Relaxed structures: P-3m1 TiTe2(0001) on Fm-3m MgS(100)

12 cells of TiTe2(0001) on 11 of MgS(100), with [11-20] along [01-2]; the film is strained by +2.5% and −3.2% in the plane and +0.7% along its normal. The learned potential PET-MAD placed the film on the substrate, for up to three pairs of terminations. DFT then relaxed up to 6 Å on each side of the interface, with the rest of the substrate held and the rest of the film rigid, and the same atoms of each slab alone.

The interface (77 Mg, 77 S, 48 Te and 24 Ti atoms), relaxed in r2SCAN+rVV10:
226
Lattice="3.6629 10.9889 0 -10.9889 7.3259 0 0 0 43.2" pbc="T T F"
S -1.833 1.828 7.063
S -5.496 5.491 7.063
S -1.833 5.491 7.063
S 1.83 5.491 7.063
S -9.159 9.153 7.063
S -5.496 9.153 7.063
S -1.833 9.153 7.063
S 1.83 9.153 7.063
S -5.496 12.816 7.063
S -1.833 12.816 7.063
S -5.496 16.479 7.063
Mg -3.666 3.662 7.247
Mg -0.003 3.662 7.247
Mg -7.329 7.325 7.247
Mg -3.666 7.325 7.247
Mg -0.003 7.325 7.247
Mg -7.329 10.988 7.247
Mg -3.666 10.988 7.247
Mg -0.003 10.988 7.247
Mg 3.66 10.988 7.247
Mg -7.329 14.651 7.247
Mg -3.666 14.651 7.247
Mg -1.832 1.83 9.674
Mg -5.495 5.493 9.674
Mg -1.832 5.493 9.674
Mg 1.831 5.494 9.674
Mg -9.158 9.156 9.674
Mg -5.495 9.156 9.674
Mg -1.832 9.156 9.674
Mg 1.831 9.156 9.674
Mg -5.495 12.819 9.674
Mg -1.832 12.819 9.674
Mg -5.495 16.482 9.674
S -3.664 3.66 9.754
S -0.001 3.66 9.754
S -7.327 7.323 9.754
S -3.664 7.323 9.754
S -0.001 7.323 9.754
S -7.327 10.986 9.754
S -3.664 10.986 9.754
S -0.001 10.986 9.754
S 3.662 10.986 9.754
S -7.327 14.649 9.754
S -3.664 14.649 9.754
Mg 0 0 12.318
S -1.831 1.831 12.318
Mg -3.663 3.663 12.318
Mg 0 3.663 12.318
S -5.494 5.494 12.318
S -1.831 5.494 12.318
S 1.831 5.494 12.318
Mg -7.326 7.326 12.318
Mg -3.663 7.326 12.318
Mg 0 7.326 12.318
S -9.157 9.157 12.318
S -5.494 9.157 12.318
S -1.832 9.157 12.318
S 1.831 9.157 12.318
Mg -7.326 10.989 12.318
Mg -3.663 10.989 12.318
Mg 0 10.989 12.318
S -5.494 12.82 12.318
S -1.832 12.82 12.318
Mg -7.326 14.652 12.318
Mg -3.663 14.652 12.318
S -5.494 16.483 12.318
S 0 0 14.908
Mg -1.831 1.831 14.908
S -3.663 3.663 14.908
S 0 3.663 14.908
Mg -5.494 5.494 14.908
Mg -1.831 5.494 14.908
Mg 1.831 5.494 14.908
S -7.326 7.326 14.908
S -3.663 7.326 14.908
S 0 7.326 14.908
Mg -9.157 9.157 14.908
Mg -5.494 9.157 14.908
Mg -1.832 9.157 14.908
Mg 1.831 9.157 14.908
S -7.326 10.989 14.908
S -3.663 10.989 14.908
S 0 10.989 14.908
Mg -5.494 12.82 14.908
Mg -1.832 12.82 14.908
S -7.326 14.652 14.908
S -3.663 14.652 14.908
Mg -5.494 16.483 14.908
Mg 0 0 17.498
S -1.831 1.831 17.498
Mg -3.663 3.663 17.498
Mg 0 3.663 17.498
S -5.494 5.494 17.498
S -1.831 5.494 17.498
S 1.831 5.494 17.498
Mg -7.326 7.326 17.498
Mg -3.663 7.326 17.498
Mg 0 7.326 17.498
S -9.157 9.157 17.498
S -5.494 9.157 17.498
S -1.832 9.157 17.498
S 1.831 9.157 17.498
Mg -7.326 10.989 17.498
Mg -3.663 10.989 17.498
Mg 0 10.989 17.498
S -5.494 12.82 17.498
S -1.832 12.82 17.498
Mg -7.326 14.652 17.498
Mg -3.663 14.652 17.498
S -5.494 16.483 17.498
Mg -1.841 1.835 20.125
S -3.663 3.669 20.083
S -0.002 3.664 20.073
Mg -5.495 5.488 20.131
Mg -1.832 5.498 20.128
S -7.328 7.321 20.071
S -3.664 7.326 20.073
S 0 7.327 20.065
Mg -9.161 9.153 20.125
Mg -5.495 9.157 20.131
Mg -1.835 9.167 20.122
Mg 1.83 9.16 20.111
S -7.33 10.981 20.077
S -3.667 10.986 20.082
S -0.003 10.994 20.074
S 3.66 10.989 20.065
Mg -9.153 12.819 20.122
Mg -5.49 12.814 20.131
Mg -1.837 12.822 20.134
S -7.326 14.647 20.069
S -3.662 14.649 20.082
Mg -5.493 16.472 20.118
Mg -3.663 3.673 22.61
Mg -0.003 3.667 22.577
Mg -7.327 7.315 22.573
Mg -3.665 7.33 22.578
Mg 0.001 7.331 22.564
Mg -7.33 10.974 22.593
Mg -3.674 10.988 22.621
Mg -0.014 11.006 22.597
Mg 3.656 10.99 22.564
Mg -7.317 14.634 22.581
Mg -3.656 14.64 22.62
S -1.845 1.842 22.734
S -5.487 5.494 22.75
S -1.813 5.516 22.749
S -9.179 9.14 22.739
S -5.509 9.142 22.744
S -1.833 9.17 22.723
S 1.831 9.162 22.703
S -9.146 12.818 22.731
S -5.495 12.804 22.735
S -1.838 12.825 22.741
S -5.497 16.465 22.717
Te -3.049 4.401 26.143
Te -4.247 10.846 26.128
Te -0.57 11.718 26.147
Te -3.065 14.517 26.122
Te -0.58 1.665 26.206
Te 0.61 5.339 26.205
Te -9.164 6.293 26.221
Te -5.493 7.188 26.162
Te -1.81 8.064 26.187
Te 1.843 8.999 26.249
Te -7.919 9.954 26.184
Te -6.732 13.625 26.18
Ti -4.643 12.991 27.846
Ti -0.991 13.87 27.833
Ti -0.986 3.805 27.89
Ti -7.082 5.667 27.874
Ti -3.43 6.547 27.861
Ti 0.239 7.47 27.925
Ti -9.497 8.426 27.928
Ti -5.837 9.335 27.87
Ti -2.183 10.216 27.86
Ti 1.482 11.143 27.92
Ti -8.3 12.08 27.904
Ti -7.076 15.745 27.937
Te -2.574 12.369 29.546
Te -2.6 2.301 29.584
Te -5.018 5.023 29.558
Te -1.381 5.942 29.597
Te -7.424 7.804 29.593
Te -3.787 8.703 29.567
Te -0.148 9.624 29.608
Te -9.899 10.559 29.61
Te -6.211 11.468 29.573
Te -8.678 14.201 29.627
Te -4.991 15.112 29.588
Te -7.447 17.884 29.633
Te -0.458 1.682 32.86
Te -2.9 4.429 32.86
Te 0.763 5.345 32.86
Te -9.005 6.261 32.86
Te -5.342 7.177 32.86
Te -1.679 8.092 32.86
Te 1.984 9.008 32.86
Te -7.784 9.924 32.86
Te -4.121 10.84 32.86
Te -0.458 11.755 32.86
Te -6.563 13.587 32.86
Te -2.9 14.502 32.86
Ti -0.842 3.815 34.571
Ti -6.947 5.647 34.571
Ti -3.284 6.563 34.571
Ti 0.379 7.478 34.571
Ti -9.389 8.394 34.571
Ti -5.726 9.31 34.571
Ti -2.063 10.226 34.571
Ti 1.6 11.141 34.571
Ti -8.168 12.057 34.571
Ti -4.505 12.973 34.571
Ti -0.842 13.888 34.571
Ti -6.947 15.72 34.571
Te -2.441 2.305 36.289
Te -4.883 5.052 36.289
Te -1.22 5.968 36.289
Te -7.325 7.799 36.289
Te -3.662 8.715 36.289
Te 0.001 9.631 36.289
Te -9.767 10.546 36.289
Te -6.104 11.462 36.289
Te -2.441 12.378 36.289
Te -8.546 14.209 36.289
Te -4.883 15.125 36.289
Te -7.325 17.872 36.289

The strained slab of P-3m1 TiTe2(0001) alone (48 Te and 24 Ti atoms), relaxed in r2SCAN+rVV10:
72
Lattice="3.6629 10.9889 0 -10.9889 7.3259 0 0 0 23.04" pbc="T T F"
Te -0.611 1.686 6.477
Te -3.052 4.433 6.477
Te 0.611 5.349 6.477
Te -9.158 6.265 6.477
Te -5.495 7.181 6.477
Te -1.832 8.096 6.477
Te 1.831 9.012 6.477
Te -7.937 9.928 6.477
Te -4.274 10.843 6.477
Te -0.611 11.759 6.477
Te -6.715 13.591 6.477
Te -3.052 14.507 6.477
Ti -0.982 3.827 8.194
Ti -7.087 5.659 8.194
Ti -3.424 6.574 8.195
Ti 0.239 7.491 8.194
Ti -9.529 8.406 8.194
Ti -5.866 9.321 8.195
Ti -2.203 10.238 8.194
Ti 1.46 11.153 8.194
Ti -8.308 12.069 8.194
Ti -4.645 12.984 8.194
Ti -0.982 13.901 8.194
Ti -7.087 15.732 8.195
Te -2.582 2.303 9.892
Te -5.024 5.049 9.892
Te -1.361 5.965 9.892
Te -7.466 7.797 9.892
Te -3.802 8.713 9.892
Te -0.14 9.629 9.892
Te -9.908 10.544 9.892
Te -6.244 11.46 9.892
Te -2.582 12.376 9.892
Te -8.687 14.207 9.892
Te -5.024 15.123 9.892
Te -7.466 17.87 9.892
Te -0.484 1.708 13.111
Te -2.926 4.455 13.111
Te 0.737 5.371 13.111
Te -9.031 6.286 13.111
Te -5.368 7.202 13.111
Te -1.705 8.118 13.111
Te 1.958 9.034 13.111
Te -7.81 9.949 13.111
Te -4.147 10.865 13.111
Te -0.484 11.781 13.111
Te -6.589 13.612 13.111
Te -2.926 14.528 13.111
Ti -0.868 3.841 14.821
Ti -6.973 5.672 14.821
Ti -3.31 6.588 14.821
Ti 0.352 7.504 14.821
Ti -9.415 8.42 14.821
Ti -5.752 9.335 14.821
Ti -2.089 10.251 14.821
Ti 1.573 11.167 14.821
Ti -8.194 12.083 14.821
Ti -4.531 12.998 14.821
Ti -0.868 13.914 14.821
Ti -6.973 15.745 14.821
Te -2.467 2.33 16.539
Te -4.909 5.077 16.539
Te -1.246 5.993 16.539
Te -7.351 7.825 16.539
Te -3.688 8.74 16.539
Te -0.025 9.656 16.539
Te -9.793 10.572 16.539
Te -6.13 11.488 16.539
Te -2.467 12.403 16.539
Te -8.572 14.235 16.539
Te -4.909 15.151 16.539
Te -7.351 17.898 16.539
